Relaxed structures: In0.375Ga0.625As/In0.1875Al0.1875Ga0.625As on GaAs(001)

Each layer is strained to the substrate's lattice, and an alloy is one quasirandom cell.

A superlattice of the two layers (Al4As48Ga30In14), relaxed in r2SCAN:
96
Lattice="7.9917 0 0 0 7.9917 0 0 0 35.3642" pbc="T T T"
Ga 4.016 4.051 0.735
Ga 7.971 4.065 0.69
Ga 4.017 7.922 0.71
In 7.973 7.933 0.748
As 1.991 4.088 2.1
As 6.002 4.112 2.143
As 2.115 7.891 2.218
As 5.877 7.874 2.261
In 2.042 2.032 3.684
In 5.956 2.034 3.691
Ga 2.038 5.95 3.682
Ga 5.961 5.952 3.73
As 0.015 5.986 5.066
As 0.005 1.984 5.241
As 3.988 5.885 5.191
As 3.997 2.104 5.365
In 0.007 4.032 6.786
Ga 3.996 4.036 6.798
In 0.009 7.935 6.793
In 3.997 7.949 6.793
As 2.103 4.013 8.322
As 5.897 4.015 8.318
As 2.003 7.984 8.439
As 5.999 7.983 8.434
Ga 2.038 2.037 9.781
Ga 5.964 2.037 9.78
Ga 2.037 5.964 9.78
Ga 5.965 5.964 9.78
As 0.006 5.889 11.116
As 0.007 2.114 11.152
As 4 5.995 11.226
As 3.999 1.991 11.264
Ga 3.997 4.017 12.645
In 0.011 7.975 12.638
Ga 0.008 4.028 12.661
Ga 3.997 7.96 12.68
As 2.019 4.072 14.07
As 5.983 4.066 14.053
As 2.087 7.905 14.181
As 5.916 7.913 14.162
Ga 2.04 5.952 15.63
Ga 5.966 5.954 15.59
In 2.041 2.028 15.667
In 5.96 2.029 15.655
As 7.977 5.901 16.982
As 4.027 5.974 17.097
As 7.99 2.092 17.228
As 4.006 1.99 17.339
Ga 4.012 4.05 18.615
Ga 7.962 4.066 18.607
Ga 4.029 7.919 18.632
In 7.97 7.92 18.617
As 2.001 4.129 19.975
As 5.974 4.033 20.077
As 2.095 7.863 20.091
As 5.91 7.968 20.191
In 2.026 2.036 21.499
Ga 5.95 2.039 21.53
Al 2.03 5.958 21.567
Ga 5.955 5.963 21.584
As 0.003 5.9 22.929
As 7.899 2.091 22.976
As 3.988 5.98 23.045
As 4.073 2.005 23.087
Ga 4.005 4.002 24.474
Ga 7.969 4.006 24.464
Ga 4.014 7.982 24.486
In 7.982 7.98 24.469
As 2.003 3.995 25.878
As 5.976 4.009 25.9
As 2.091 0.003 25.99
As 5.909 7.988 26.007
Al 2.022 2.032 27.346
Al 2.025 5.963 27.346
Ga 5.954 2.036 27.356
Ga 5.955 5.965 27.356
As 7.986 2.089 28.709
As 7.978 5.907 28.7
As 3.988 2.012 28.818
As 4 5.982 28.809
Ga 4.005 4.001 30.231
Ga 7.957 4.003 30.216
Ga 4.02 7.988 30.235
In 7.968 7.99 30.234
As 1.992 4.073 31.591
As 5.972 3.985 31.684
As 2.095 7.914 31.703
As 5.9 0.022 31.794
Al 2.025 5.959 33.117
Ga 5.956 5.966 33.13
In 2.022 2.034 33.188
Ga 5.948 2.038 33.196
As 0 5.92 34.476
As 3.988 5.966 34.585
As 7.889 2.082 34.658
As 4.08 2.008 34.765
